Relaxed structures from a DFT study of Si on Nb's site paired with one Nb vacancy in NbSi2 (P6222)

They can include metastable forms and reference structures, such as a clean host or a free molecule. Learned potentials proposed many of the starting structures, and made any amorphous part.

A periodic cell (Nb52Si109), relaxed in r2SCAN:
161
Lattice="0 0 13.1637 14.3827 0 0 7.1914 12.4558 0" pbc="T T T"
Si 15.251 3.462 0.972
Si 5.979 0.615 1.098
Si 10.758 0.664 1.089
Si 2.133 1.295 1.089
Nb 8.412 2.085 1.105
Si 4.201 2.504 1.105
Si 10.927 3.451 1.091
Si 6.306 3.642 1.097
Si 13.096 4.766 1.119
Si 3.567 4.946 1.107
Si 8.452 4.854 1.087
Nb 10.816 6.216 1.097
Nb 15.599 6.216 1.086
Nb 6.022 6.253 1.091
Si 13.248 7.63 1.101
Si 8.456 7.666 1.087
Si 18.043 7.662 1.085
Si 5.95 8.988 1.1
Si 10.721 8.961 1.101
Si 15.526 8.959 1.094
Nb 8.373 10.344 1.092
Nb 13.174 10.392 1.099
Nb 17.972 10.376 1.088
Si 10.777 11.7 1.149
Si 15.657 11.811 1.1
Si 20.366 11.778 1.098
Si 12.078 2.709 3.217
Nb 4.813 4.106 3.241
Si 7.186 11.195 3.233
Nb 2.361 0.005 3.331
Nb 11.976 0.006 3.298
Si 4.749 1.313 3.302
Si 9.609 1.314 3.291
Si 14.32 1.396 3.292
Si 2.421 2.735 3.291
Si 7.226 2.81 3.314
Nb 9.619 4.132 3.287
Nb 14.416 4.13 3.303
Si 16.794 5.445 3.275
Si 7.221 5.458 3.281
Si 11.997 5.456 3.308
Si 4.8 6.996 3.28
Si 9.596 6.983 3.293
Si 14.389 6.971 3.287
Nb 7.194 8.301 3.29
Nb 11.989 8.296 3.293
Nb 16.782 8.293 3.286
Si 9.581 9.611 3.301
Si 14.383 9.617 3.29
Si 19.181 9.621 3.283
Si 11.977 11.135 3.31
Si 16.782 11.141 3.288
Nb 14.374 12.453 3.299
Si 3.632 0.64 5.506
Si 8.452 0.656 5.488
Si 13.248 0.665 5.483
Nb 5.995 2.069 5.484
Nb 10.79 2.078 5.488
Nb 15.578 2.076 5.513
Si 3.546 3.49 5.478
Si 8.347 3.492 5.488
Si 13.121 3.486 5.471
Si 6.049 4.8 5.472
Si 10.856 4.795 5.489
Si 15.646 4.793 5.486
Nb 8.389 6.222 5.481
Nb 13.192 6.221 5.485
Nb 17.976 6.228 5.47
Si 5.937 7.642 5.479
Si 10.728 7.641 5.486
Si 15.531 7.646 5.48
Si 8.439 8.963 5.486
Si 13.244 8.956 5.487
Si 18.036 8.966 5.478
Nb 5.999 10.381 5.468
Nb 10.787 10.373 5.494
Nb 15.578 10.38 5.482
Si 8.311 11.804 5.495
Si 13.122 11.798 5.498
Si 17.924 11.8 5.489
Si 1.129 0.654 7.689
Si 5.926 0.661 7.686
Si 10.73 0.659 7.681
Nb 3.596 2.075 7.676
Nb 8.385 2.076 7.684
Nb 13.18 2.078 7.675
Si 6.054 3.494 7.675
Si 10.85 3.486 7.686
Si 15.634 3.497 7.682
Si 3.538 4.806 7.664
Si 8.328 4.807 7.674
Si 13.124 4.802 7.671
Nb 5.992 6.224 7.669
Nb 10.784 6.225 7.679
Nb 15.58 6.232 7.668
Si 8.447 7.643 7.673
Si 13.238 7.641 7.681
Si 18.038 7.647 7.667
Si 5.932 8.966 7.67
Si 10.723 8.957 7.683
Si 15.521 8.962 7.675
Nb 8.382 10.376 7.683
Nb 13.18 10.377 7.686
Nb 17.976 10.381 7.674
Si 10.837 11.797 7.683
Si 15.64 11.798 7.681
Si 20.427 11.797 7.678
Si 2.382 2.841 9.833
Si 4.79 1.32 9.876
Si 9.585 1.314 9.87
Si 14.352 1.293 9.861
Si 7.172 2.831 9.884
Si 11.992 2.842 9.873
Nb 9.583 4.149 9.867
Nb 4.794 4.164 9.865
Nb 14.375 4.162 9.867
Si 7.198 5.474 9.862
Si 11.99 5.458 9.873
Si 16.786 5.472 9.854
Si 4.798 6.996 9.857
Si 9.587 6.994 9.865
Si 14.379 6.98 9.87
Nb 7.188 8.313 9.865
Nb 11.986 8.305 9.875
Nb 16.78 8.298 9.867
Si 9.584 9.632 9.877
Si 14.384 9.621 9.872
Si 19.176 9.629 9.864
Si 11.973 11.15 9.877
Si 16.773 11.137 9.873
Si 7.194 11.154 9.902
Nb 9.578 12.453 9.873
Nb 14.374 12.453 9.875
Nb 19.174 12.454 9.88
Nb 10.774 2.075 12.038
Nb 15.576 2.09 11.964
Si 3.514 3.47 12.044
Si 15.657 4.808 12.047
Si 6.054 4.853 12.04
Nb 17.983 6.241 12.048
Si 8.436 8.978 12.05
Si 3.578 0.729 12.098
Si 8.439 0.661 12.074
Nb 5.944 2.11 12.122
Si 13.177 3.367 12.143
Si 8.339 3.503 12.069
Si 10.844 4.811 12.054
Nb 8.398 6.239 12.055
Nb 13.19 6.21 12.073
Si 15.526 7.646 12.06
Si 5.932 7.669 12.059
Si 10.726 7.652 12.061
Si 13.237 8.955 12.069
Si 18.037 8.97 12.053
Nb 10.771 10.395 12.071
Nb 15.566 10.383 12.067
Nb 20.349 10.393 12.07
Si 13.114 11.807 12.063
Si 17.915 11.81 12.068
Si 8.29 11.861 12.132
Si 13.184 0.792 12.168

A periodic cell (Nb52Si109), relaxed in r2SCAN:
161
Lattice="0 0 13.1637 14.3827 0 0 7.1914 12.4558 0" pbc="T T T"
Si 10.276 3.703 0.726
Si 13.697 4.601 0.725
Si 5.931 0.649 1.093
Si 1.085 0.67 1.063
Si 10.76 0.688 1.097
Nb 8.348 2.05 1.086
Nb 3.61 2.071 1.098
Si 6.037 3.485 1.092
Si 15.767 3.458 1.13
Si 3.552 4.82 1.092
Si 8.206 4.847 1.13
Nb 5.979 6.234 1.098
Nb 15.623 6.255 1.086
Si 8.504 7.635 1.062
Si 13.212 7.617 1.097
Si 18.04 7.656 1.093
Si 10.72 8.901 1.111
Si 5.953 8.978 1.094
Si 15.505 8.957 1.099
Nb 8.39 10.381 1.091
Nb 13.188 10.384 1.094
Nb 17.975 10.377 1.094
Si 10.827 11.783 1.094
Si 15.658 11.804 1.099
Si 20.442 11.86 1.111
Si 11.986 4.152 2.092
Si 14.389 1.357 3.223
Si 9.582 6.948 3.223
Nb 2.386 0.014 3.283
Si 4.799 1.318 3.292
Si 9.611 1.324 3.28
Si 2.409 2.824 3.317
Si 7.193 2.835 3.291
Nb 14.398 4.123 3.3
Nb 4.794 4.152 3.287
Nb 9.573 4.181 3.3
Si 7.18 5.48 3.317
Si 16.778 5.47 3.291
Si 4.79 6.987 3.292
Si 14.36 6.981 3.28
Nb 7.203 8.291 3.283
Nb 16.782 8.307 3.292
Nb 11.986 8.375 3.324
Si 9.584 9.645 3.301
Si 14.389 9.624 3.287
Si 19.183 9.603 3.289
Si 7.196 11.115 3.301
Si 16.773 11.136 3.287
Si 11.979 11.157 3.289
Nb 19.177 12.386 3.324
Nb 14.38 12.453 3.292
Si 12.229 2.421 3.465
Si 11.742 5.884 3.465
Si 13.273 0.62 5.504
Si 3.653 0.657 5.482
Si 8.449 0.653 5.479
Nb 1.207 2.069 5.494
Nb 5.996 2.075 5.484
Nb 10.779 2.061 5.528
Si 3.543 3.497 5.487
Si 8.33 3.504 5.481
Si 13.132 3.52 5.503
Si 6.045 4.808 5.487
Si 10.84 4.785 5.503
Si 15.642 4.801 5.481
Nb 8.382 6.236 5.494
Nb 13.192 6.243 5.528
Nb 17.976 6.23 5.484
Si 5.936 7.647 5.482
Si 10.698 7.684 5.504
Si 15.522 7.651 5.479
Si 8.442 8.961 5.49
Si 13.248 8.97 5.499
Si 18.034 8.963 5.487
Nb 5.999 10.366 5.495
Nb 10.781 10.394 5.495
Nb 15.581 10.38 5.484
Si 8.338 11.799 5.49
Si 13.129 11.797 5.487
Si 17.914 11.79 5.499
Si 10.73 0.643 7.691
Si 1.138 0.661 7.688
Si 5.933 0.658 7.675
Nb 3.598 2.076 7.675
Nb 8.391 2.076 7.668
Nb 13.183 2.072 7.671
Si 6.054 3.497 7.672
Si 10.844 3.495 7.686
Si 15.643 3.493 7.676
Si 3.535 4.808 7.672
Si 8.329 4.812 7.676
Si 13.127 4.809 7.686
Nb 5.991 6.228 7.675
Nb 10.788 6.233 7.671
Nb 15.581 6.229 7.668
Si 8.451 7.644 7.688
Si 18.039 7.646 7.675
Si 13.241 7.661 7.691
Si 5.93 8.959 7.682
Si 10.735 8.968 7.684
Si 15.521 8.962 7.677
Nb 8.39 10.38 7.688
Nb 13.187 10.386 7.683
Nb 17.976 10.374 7.683
Si 10.851 11.802 7.682
Si 15.642 11.799 7.677
Si 20.428 11.793 7.684
Si 11.964 2.847 9.84
Si 12.008 5.457 9.84
Nb 11.988 0 9.877
Si 4.793 1.312 9.867
Si 9.582 1.309 9.858
Si 14.378 1.296 9.874
Si 2.4 2.834 9.864
Si 7.176 2.822 9.851
Nb 14.39 4.144 9.857
Nb 4.795 4.152 9.861
Nb 9.582 4.16 9.857
Si 7.189 5.47 9.864
Si 16.795 5.483 9.851
Si 4.796 6.993 9.867
Si 9.594 7.009 9.874
Si 14.39 6.996 9.858
Nb 7.188 8.309 9.869
Nb 11.984 8.305 9.877
Nb 16.786 8.309 9.867
Si 9.596 9.613 9.877
Si 14.384 9.623 9.876
Si 19.183 9.629 9.879
Si 7.184 11.148 9.877
Si 11.98 11.131 9.879
Si 16.779 11.138 9.876
Nb 9.592 12.452 9.869
Nb 14.377 12.452 9.867
Nb 1.218 2.078 12.034
Nb 10.759 2.062 12.005
Si 13.153 3.283 12.009
Si 8.291 3.489 12.018
Si 15.68 4.817 12.017
Si 10.817 5.023 12.01
Nb 8.37 6.228 12.033
Nb 13.212 6.242 12.005
Si 3.652 0.644 12.068
Si 8.443 0.64 12.063
Si 13.186 0.769 12.148
Nb 5.988 2.072 12.062
Si 3.557 3.486 12.061
Si 6.032 4.819 12.061
Nb 3.602 6.233 12.062
Si 10.785 7.536 12.148
Si 5.937 7.661 12.068
Si 15.528 7.665 12.062
Si 8.439 8.968 12.05
Si 13.246 8.951 12.075
Si 18.034 8.971 12.064
Nb 10.794 10.354 12.076
Nb 15.582 10.38 12.069
Nb 20.369 10.407 12.076
Si 8.341 11.793 12.05
Si 13.129 11.79 12.064
Si 17.917 11.81 12.075

A periodic cell (Nb52Si109), relaxed in r2SCAN:
161
Lattice="0 0 13.1637 14.3827 0 0 7.1914 12.4558 0" pbc="T T T"
Si 1.854 0.27 0.624
Si 14.926 3.883 0.624
Si 5.933 0.718 1.083
Si 10.737 0.663 1.095
Nb 8.39 2.076 1.109
Si 10.849 3.435 1.083
Si 6.044 3.49 1.095
Si 3.601 4.805 1.104
Si 8.33 4.796 1.093
Nb 5.999 6.232 1.089
Nb 10.772 6.219 1.097
Nb 15.625 6.266 1.076
Si 8.434 7.636 1.096
Si 13.257 7.64 1.101
Si 18.037 7.634 1.098
Si 5.935 8.975 1.098
Si 10.716 8.969 1.101
Si 15.538 8.973 1.096
Nb 8.347 10.343 1.076
Nb 13.201 10.39 1.097
Nb 17.973 10.376 1.089
Si 15.642 11.813 1.093
Si 20.372 11.804 1.104
Si 12.904 4.807 1.2
Si 11.069 11.802 1.2
Si 1.199 2.077 1.791
Si 4.756 1.423 3.223
Si 12.025 2.73 3.223
Nb 7.176 0.013 3.286
Nb 2.365 0.054 3.263
Si 9.593 1.317 3.292
Si 7.188 2.836 3.292
Nb 9.605 4.14 3.286
Nb 14.416 4.098 3.262
Nb 4.823 4.158 3.316
Si 7.209 5.468 3.284
Si 16.79 5.453 3.258
Si 4.798 6.987 3.287
Si 9.586 6.992 3.298
Si 14.39 6.972 3.287
Nb 7.192 8.305 3.292
Nb 11.986 8.304 3.286
Nb 16.78 8.303 3.292
Si 9.582 9.637 3.287
Si 14.386 9.617 3.298
Si 19.174 9.622 3.287
Si 16.763 11.14 3.284
Si 7.183 11.156 3.258
Nb 19.149 12.45 3.316
Si 14.165 1.342 3.442
Si 2.616 2.811 3.443
Si 11.963 5.491 3.351
Si 12.009 11.118 3.351
Si 3.66 0.658 5.47
Si 8.44 0.658 5.483
Nb 1.199 2.076 5.525
Nb 6.001 2.074 5.494
Nb 10.78 2.079 5.494
Si 8.341 3.494 5.483
Si 13.121 3.494 5.47
Si 6.071 4.813 5.491
Si 10.843 4.794 5.5
Si 15.637 4.792 5.474
Nb 8.396 6.227 5.485
Nb 13.191 6.224 5.49
Nb 17.971 6.231 5.477
Si 5.936 7.642 5.48
Si 15.526 7.648 5.48
Si 10.732 7.651 5.487
Si 8.446 8.961 5.48
Si 13.24 8.957 5.487
Si 18.036 8.966 5.48
Nb 6.001 10.378 5.477
Nb 10.781 10.384 5.49
Nb 15.576 10.381 5.485
Si 8.335 11.817 5.474
Si 13.13 11.814 5.5
Si 17.901 11.795 5.491
Si 13.19 0.626 5.554
Si 3.591 3.526 5.554
Si 1.132 0.66 7.692
Si 5.929 0.662 7.683
Si 10.722 0.655 7.684
Nb 3.594 2.073 7.683
Nb 8.391 2.076 7.681
Nb 13.187 2.079 7.683
Si 6.059 3.498 7.683
Si 10.852 3.49 7.683
Si 15.649 3.493 7.692
Si 3.556 4.814 7.675
Si 8.332 4.811 7.678
Si 13.127 4.803 7.672
Nb 5.997 6.229 7.676
Nb 10.788 6.228 7.68
Nb 15.583 6.231 7.666
Si 8.451 7.648 7.674
Si 13.24 7.647 7.68
Si 18.041 7.651 7.666
Si 5.931 8.958 7.666
Si 10.733 8.961 7.68
Si 15.521 8.961 7.674
Nb 8.389 10.377 7.666
Nb 13.185 10.38 7.68
Nb 17.976 10.379 7.676
Si 10.846 11.806 7.672
Si 15.641 11.797 7.678
Si 20.417 11.795 7.675
Si 16.84 5.493 9.809
Si 7.132 11.116 9.809
Nb 11.986 -0.001 9.877
Si 4.806 1.32 9.851
Si 9.587 1.316 9.868
Si 14.373 1.304 9.884
Si 2.409 2.849 9.884
Si 7.194 2.837 9.868
Si 11.975 2.833 9.851
Nb 4.795 4.154 9.877
Nb 9.59 4.154 9.867
Nb 14.379 4.163 9.857
Si 7.195 5.47 9.873
Si 11.995 5.462 9.874
Si 4.805 6.993 9.867
Si 9.588 6.988 9.868
Si 14.378 6.981 9.865
Nb 7.19 8.312 9.862
Nb 11.986 8.304 9.879
Nb 16.783 8.297 9.862
Si 9.595 9.627 9.865
Si 14.384 9.621 9.868
Si 19.168 9.616 9.867
Si 11.978 11.147 9.874
Si 16.777 11.139 9.873
Nb 9.594 12.446 9.857
Nb 14.383 12.454 9.867
Si 15.753 4.909 11.902
Si 8.22 11.7 11.902
Nb 5.996 2.079 12.04
Nb 10.785 2.074 12.04
Si 15.52 7.666 12.047
Si 8.452 8.943 12.047
Si 8.445 0.662 12.071
Si 3.648 0.786 12.07
Nb 1.199 2.076 12.058
Si 13.133 3.367 12.07
Si 8.336 3.491 12.071
Si 6.057 4.801 12.066
Si 10.829 4.815 12.057
Nb 3.625 6.224 12.067
Nb 8.398 6.229 12.064
Nb 13.192 6.213 12.075
Si 5.944 7.656 12.063
Si 10.738 7.651 12.064
Si 13.235 8.958 12.064
Si 18.029 8.953 12.063
Nb 10.78 10.396 12.075
Nb 15.575 10.38 12.064
Nb 20.348 10.385 12.067
Si 13.143 11.794 12.057
Si 17.916 11.807 12.066
Si 13.175 0.778 12.176
Si 3.606 3.375 12.176

A periodic cell (Nb52Si109), relaxed in r2SCAN:
161
Lattice="0 0 13.1637 14.3827 0 0 7.1914 12.4558 0" pbc="T T T"
Si 15.453 3.539 1.048
Si 0.743 0.598 1.067
Si 5.936 0.728 1.076
Si 10.743 0.669 1.101
Si 2.848 1.728 1.085
Nb 8.409 2.089 1.105
Si 6.074 3.505 1.096
Si 10.933 3.463 1.084
Si 13.111 4.735 1.119
Si 3.588 4.767 1.121
Si 8.356 4.806 1.09
Nb 6.016 6.24 1.094
Nb 10.809 6.222 1.096
Nb 15.622 6.214 1.089
Si 13.254 7.633 1.102
Si 18.044 7.631 1.102
Si 8.456 7.652 1.097
Si 5.938 8.975 1.099
Si 10.719 8.97 1.094
Si 15.525 8.964 1.097
Nb 8.361 10.393 1.096
Nb 13.174 10.418 1.097
Nb 17.954 10.368 1.094
Si 10.823 11.749 1.108
Si 15.642 11.822 1.092
Si 20.321 11.781 1.116
Nb 2.352 0.078 3.227
Si 14.253 1.446 3.243
Si 4.772 1.462 3.247
Si 12.07 2.723 3.211
Nb 7.171 0.033 3.276
Si 9.601 1.326 3.29
Si 2.475 2.851 3.281
Si 7.206 2.851 3.291
Nb 9.625 4.145 3.278
Nb 4.833 4.175 3.329
Nb 14.42 4.157 3.318
Si 7.225 5.474 3.283
Si 12.007 5.474 3.301
Si 16.81 5.488 3.288
Si 4.809 6.995 3.292
Si 9.603 6.992 3.293
Si 14.392 6.987 3.287
Nb 7.202 8.315 3.289
Nb 11.991 8.323 3.283
Nb 16.784 8.314 3.288
Si 9.59 9.636 3.289
Si 14.383 9.64 3.29
Si 19.175 9.629 3.295
Si 7.168 11.146 3.293
Si 11.963 11.188 3.294
Si 16.764 11.151 3.286
Nb 19.144 12.445 3.334
Si 3.659 0.674 5.454
Si 8.449 0.667 5.476
Si 13.254 0.666 5.481
Nb 1.206 2.085 5.47
Nb 6.01 2.089 5.489
Nb 10.794 2.086 5.485
Si 3.564 3.51 5.504
Si 8.357 3.505 5.479
Si 13.122 3.495 5.476
Si 6.076 4.826 5.492
Si 10.864 4.806 5.484
Si 15.657 4.811 5.492
Nb 3.606 6.242 5.491
Nb 8.41 6.238 5.484
Nb 13.197 6.234 5.488
Si 5.946 7.657 5.486
Si 10.743 7.658 5.482
Si 15.532 7.655 5.486
Si 8.456 8.975 5.484
Si 13.246 8.97 5.481
Si 18.041 8.968 5.488
Nb 6.003 10.385 5.49
Nb 10.792 10.4 5.477
Nb 15.579 10.388 5.485
Si 8.339 11.827 5.466
Si 13.127 11.821 5.479
Si 17.914 11.805 5.495
Si 1.144 0.674 7.679
Si 5.941 0.67 7.673
Si 10.743 0.667 7.678
Nb 3.603 2.083 7.674
Nb 8.405 2.084 7.676
Nb 13.199 2.082 7.679
Si 6.07 3.505 7.675
Si 10.868 3.495 7.683
Si 15.649 3.491 7.681
Si 3.547 4.812 7.677
Si 8.347 4.819 7.675
Si 13.144 4.808 7.676
Nb 6.008 6.239 7.68
Nb 10.802 6.237 7.678
Nb 15.594 6.235 7.682
Si 8.462 7.658 7.678
Si 13.251 7.652 7.682
Si 18.049 7.655 7.683
Si 5.943 8.971 7.681
Si 10.741 8.976 7.676
Si 15.534 8.969 7.68
Nb 8.399 10.394 7.675
Nb 13.193 10.39 7.674
Nb 17.986 10.387 7.68
Si 10.851 11.816 7.669
Si 15.655 11.807 7.674
Si 20.442 11.815 7.674
Si 4.821 1.334 9.842
Nb 2.409 0.012 9.873
Nb 7.202 0.005 9.862
Nb 11.995 0.002 9.873
Si 9.605 1.322 9.865
Si 14.384 1.309 9.887
Si 2.417 2.85 9.876
Si 7.212 2.849 9.861
Si 12.009 2.847 9.879
Nb 4.817 4.167 9.862
Nb 9.607 4.161 9.866
Nb 14.397 4.157 9.881
Si 7.213 5.48 9.871
Si 12.009 5.461 9.879
Si 16.806 5.467 9.876
Si 4.805 6.989 9.876
Si 9.602 6.998 9.868
Si 14.388 6.981 9.879
Nb 7.2 8.317 9.872
Nb 11.997 8.313 9.876
Nb 16.788 8.301 9.873
Si 9.6 9.635 9.87
Si 14.392 9.624 9.87
Si 19.184 9.629 9.872
Si 16.784 11.143 9.874
Si 7.186 11.154 9.872
Si 11.99 11.16 9.869
Nb 6.021 2.093 12.028
Nb 10.794 2.072 12.043
Si 8.333 11.775 12.043
Si 3.694 0.738 12.074
Si 8.454 0.667 12.068
Nb 1.231 2.054 12.069
Si 3.65 3.406 12.099
Si 8.361 3.501 12.07
Si 6.078 4.815 12.064
Si 10.851 4.813 12.061
Si 15.664 4.793 12.053
Nb 3.624 6.205 12.082
Nb 8.411 6.243 12.065
Nb 13.209 6.207 12.081
Si 15.542 7.642 12.065
Si 5.946 7.659 12.067
Si 10.744 7.656 12.062
Si 8.454 8.974 12.059
Si 13.249 8.958 12.072
Si 18.041 8.954 12.067
Nb 10.794 10.406 12.066
Nb 15.583 10.378 12.068
Nb 20.362 10.395 12.066
Si 13.155 11.808 12.057
Si 17.92 11.804 12.068
Si 13.182 0.778 12.152
Si 13.192 3.36 12.15

A periodic cell (Nb52Si109), relaxed in r2SCAN:
161
Lattice="0 0 13.1637 14.3827 0 0 7.1914 12.4558 0" pbc="T T T"
Si 1.246 0.658 0.991
Si 10.882 3.487 1.048
Si 10.687 0.643 1.072
Si 5.94 0.666 1.087
Nb 3.603 2.084 1.08
Nb 8.374 2.075 1.09
Si 6.044 3.499 1.094
Si 15.659 3.507 1.063
Si 3.535 4.804 1.085
Si 8.343 4.809 1.078
Si 13.107 4.763 1.083
Nb 5.987 6.231 1.089
Nb 10.794 6.225 1.088
Nb 15.584 6.226 1.08
Si 13.24 7.626 1.093
Si 8.448 7.655 1.089
Si 18.027 7.651 1.088
Si 5.929 8.975 1.089
Si 10.725 8.966 1.085
Si 15.527 8.956 1.088
Nb 8.382 10.409 1.082
Nb 13.184 10.381 1.089
Nb 17.965 10.378 1.084
Si 10.857 11.805 1.071
Si 15.638 11.8 1.086
Si 20.395 11.817 1.114
Si 13.818 1.608 2.261
Nb 2.411 0.018 3.264
Nb 11.97 0.018 3.3
Si 4.795 1.319 3.286
Si 9.586 1.32 3.279
Si 2.417 2.815 3.293
Si 7.19 2.833 3.282
Si 11.963 2.816 3.272
Nb 4.78 4.145 3.299
Nb 9.601 4.146 3.265
Nb 14.382 4.083 3.282
Si 7.191 5.465 3.282
Si 11.993 5.477 3.287
Si 16.771 5.477 3.278
Si 4.794 6.984 3.282
Si 9.587 6.985 3.283
Si 14.382 6.977 3.282
Nb 7.19 8.314 3.282
Nb 11.984 8.306 3.28
Nb 16.78 8.306 3.285
Si 9.592 9.625 3.284
Si 14.382 9.616 3.282
Si 19.171 9.625 3.281
Si 7.191 11.081 3.283
Si 11.984 11.147 3.288
Si 16.78 11.148 3.276
Nb 14.382 12.452 3.282
Si 14.939 1.602 4.294
Si 3.694 0.643 5.492
Si 8.441 0.666 5.477
Nb 6.007 2.075 5.474
Nb 10.777 2.083 5.485
Si 3.499 3.486 5.516
Si 8.337 3.499 5.47
Si 13.105 3.507 5.501
Si 6.038 4.808 5.486
Si 10.846 4.804 5.479
Si 15.656 4.762 5.481
Nb 8.393 6.231 5.475
Nb 13.179 6.226 5.484
Nb 17.969 6.224 5.476
Si 15.523 7.625 5.472
Si 5.932 7.655 5.476
Si 10.736 7.65 5.476
Si 8.452 8.974 5.475
Si 13.237 8.956 5.477
Si 18.039 8.966 5.479
Nb 10.798 10.378 5.48
Nb 15.579 10.381 5.475
Nb 20.382 10.409 5.483
Si 8.369 11.818 5.451
Si 13.125 11.8 5.478
Si 17.906 11.805 5.493
Si 13.136 0.657 5.574
Si 1.2 0.811 7.626
Si 15.58 3.372 7.59
Si 5.939 0.66 7.666
Si 10.722 0.667 7.685
Nb 3.613 2.075 7.692
Nb 8.387 2.083 7.669
Nb 13.158 2.1 7.723
Si 6.049 3.499 7.668
Si 10.842 3.501 7.68
Si 3.544 4.818 7.681
Si 8.326 4.82 7.67
Si 13.126 4.813 7.68
Nb 5.995 6.242 7.67
Nb 10.778 6.24 7.671
Nb 15.574 6.214 7.666
Si 13.24 7.644 7.673
Si 18.036 7.649 7.675
Si 8.446 7.665 7.669
Si 5.937 8.973 7.672
Si 10.732 8.972 7.672
Si 15.521 8.952 7.667
Nb 8.394 10.418 7.655
Nb 13.19 10.378 7.669
Nb 17.977 10.383 7.672
Si 10.848 11.804 7.67
Si 15.639 11.799 7.671
Si 20.433 11.816 7.686
Si 2.389 2.86 9.841
Nb 2.395 0.009 9.857
Nb 7.19 0.003 9.864
Nb 11.986 0.009 9.871
Si 4.799 1.325 9.863
Si 9.582 1.325 9.865
Si 14.382 1.305 9.864
Si 7.19 2.843 9.864
Si 11.991 2.86 9.887
Nb 4.801 4.161 9.866
Nb 9.58 4.161 9.862
Nb 14.382 4.165 9.864
Si 7.19 5.477 9.864
Si 11.988 5.467 9.867
Si 16.775 5.467 9.862
Si 4.798 6.998 9.863
Si 9.583 6.998 9.865
Si 14.382 6.98 9.864
Nb 7.19 8.329 9.864
Nb 11.985 8.305 9.865
Nb 16.779 8.305 9.864
Si 9.585 9.639 9.857
Si 14.382 9.62 9.864
Si 19.178 9.639 9.871
Si 11.987 11.145 9.862
Si 16.776 11.145 9.866
Si 7.19 11.169 9.864
Si 3.658 0.667 12.043
Nb 1.223 2.101 12.006
Nb 10.768 2.076 12.036
Si 3.538 3.501 12.049
Si 10.836 4.819 12.047
Si 15.637 4.813 12.048
Si 8.329 11.817 12.042
Si 8.441 0.66 12.062
Si 13.18 0.811 12.103
Nb 5.994 2.083 12.059
Si 13.183 3.372 12.138
Si 8.331 3.499 12.06
Si 6.054 4.821 12.058
Nb 3.602 6.24 12.057
Nb 8.386 6.242 12.058
Nb 13.189 6.215 12.062
Si 10.727 7.649 12.053
Si 15.523 7.644 12.056
Si 5.935 7.666 12.059
Si 8.443 8.974 12.056
Si 13.242 8.952 12.061
Si 18.032 8.972 12.056
Nb 10.786 10.383 12.056
Nb 15.574 10.378 12.059
Nb 20.369 10.418 12.073
Si 13.124 11.799 12.057
Si 17.916 11.805 12.058
